Relaxed crystal structures

Tl2Pd3PtTe6 (P-3m1), relaxed in r2SCAN+rVV10:
{"group": "P-3m1", "cell": {"a": 7.951, "c": 5.768}, "sites": [["Tl", "2d", "1/3", "2/3", 0.3123], ["Pd", "3e", 0.5, 0, 0], ["Pt", "1a", 0, 0, 0], ["Te", "6i", 0.1687, 0.8313, 0.7651]]}

Pt2TlBi3 (P-3m1), relaxed in r2SCAN+rVV10:
{"group": "P-3m1", "cell": {"a": 7.861, "c": 5.827}, "sites": [["Tl", "2d", "1/3", "2/3", 0.2884], ["Pt", "3e", 0.5, 0, 0], ["Pt", "1a", 0, 0, 0], ["Bi", "6i", 0.1689, 0.8311, 0.7316]]}

K2TlBi3 (P-3m1), relaxed in r2SCAN+rVV10:
{"group": "P-3m1", "cell": {"a": 9.295, "c": 6.193}, "sites": [["Tl", "2d", "1/3", "2/3", 0.326], ["K", "3e", 0.5, 0, 0], ["K", "1a", 0, 0, 0], ["Bi", "6i", 0.1706, 0.8294, 0.6027]]}

TlBi (P-3m1), relaxed in r2SCAN+rVV10:
{"group": "P-3m1", "cell": {"a": 9.329, "c": 5.326}, "sites": [["Tl", "2d", "1/3", "2/3", 0.3293], ["Tl", "3e", 0.5, 0, 0], ["Tl", "1a", 0, 0, 0], ["Bi", "6i", 0.1674, 0.8326, 0.6379]]}

Na2TlBi3 (P-3m1), relaxed in r2SCAN+rVV10:
{"group": "P-3m1", "cell": {"a": 9.067, "c": 5.598}, "sites": [["Tl", "2d", "1/3", "2/3", 0.2991], ["Na", "3e", 0.5, 0, 0], ["Na", "1a", 0, 0, 0], ["Bi", "6i", 0.1724, 0.8276, 0.6188]]}

KTlBi2 (P-3m1), relaxed in r2SCAN+rVV10:
{"group": "P-3m1", "cell": {"a": 9.323, "c": 5.994}, "sites": [["Tl", "2d", "1/3", "2/3", 0.3394], ["K", "3e", 0.5, 0, 0], ["Tl", "1a", 0, 0, 0], ["Bi", "6i", 0.1669, 0.8331, 0.6129]]}

NaTlBi2 (P-3m1), relaxed in r2SCAN+rVV10:
{"group": "P-3m1", "cell": {"a": 9.153, "c": 5.492}, "sites": [["Tl", "2d", "1/3", "2/3", 0.2835], ["Na", "3e", 0.5, 0, 0], ["Tl", "1a", 0, 0, 0], ["Bi", "6i", 0.1741, 0.8259, 0.6151]]}

Rb2TlBi3 (P-3m1), relaxed in r2SCAN+rVV10:
{"group": "P-3m1", "cell": {"a": 9.411, "c": 6.428}, "sites": [["Tl", "2d", "1/3", "2/3", 0.3371], ["Rb", "3e", 0.5, 0, 0], ["Rb", "1a", 0, 0, 0], ["Bi", "6i", 0.1695, 0.8305, 0.5971]]}

Ba3ThTl2Pb6 (P-3m1), relaxed in r2SCAN+rVV10:
{"group": "P-3m1", "cell": {"a": 9.874, "c": 4.966}, "sites": [["Tl", "2d", "1/3", "2/3", 0.378], ["Ba", "3e", 0.5, 0, 0], ["Th", "1a", 0, 0, 0], ["Pb", "6i", 0.1614, 0.8386, 0.6274]]}

Ba3ThTl2Sn6 (P-3m1), relaxed in vdW-DF-cx:
{"group": "P-3m1", "cell": {"a": 9.646, "c": 4.872}, "sites": [["Tl", "2d", "1/3", "2/3", 0.3839], ["Ba", "3e", 0.5, 0, 0], ["Th", "1a", 0, 0, 0], ["Sn", "6i", 0.1602, 0.8398, 0.6123]]}

Sr3ThTl2Pb6 (P-3m1), relaxed in r2SCAN+rVV10:
{"group": "P-3m1", "cell": {"a": 9.647, "c": 4.884}, "sites": [["Tl", "2d", "1/3", "2/3", 0.3549], ["Sr", "3e", 0.5, 0, 0], ["Th", "1a", 0, 0, 0], ["Pb", "6i", 0.165, 0.835, 0.6306]]}

Ba3LaTl2Pb6 (P-3m1), relaxed in vdW-DF-cx:
{"group": "P-3m1", "cell": {"a": 9.966, "c": 4.808}, "sites": [["Tl", "2d", "1/3", "2/3", 0.3777], ["Ba", "3e", 0.5, 0, 0], ["La", "1a", 0, 0, 0], ["Pb", "6i", 0.1629, 0.8371, 0.6243]]}

Ca3ThTl2Pb6 (P-3m1), relaxed in r2SCAN+rVV10:
{"group": "P-3m1", "cell": {"a": 9.467, "c": 4.759}, "sites": [["Tl", "2d", "1/3", "2/3", 0.3246], ["Ca", "3e", 0.5, 0, 0], ["Th", "1a", 0, 0, 0], ["Pb", "6i", 0.169, 0.831, 0.6333]]}
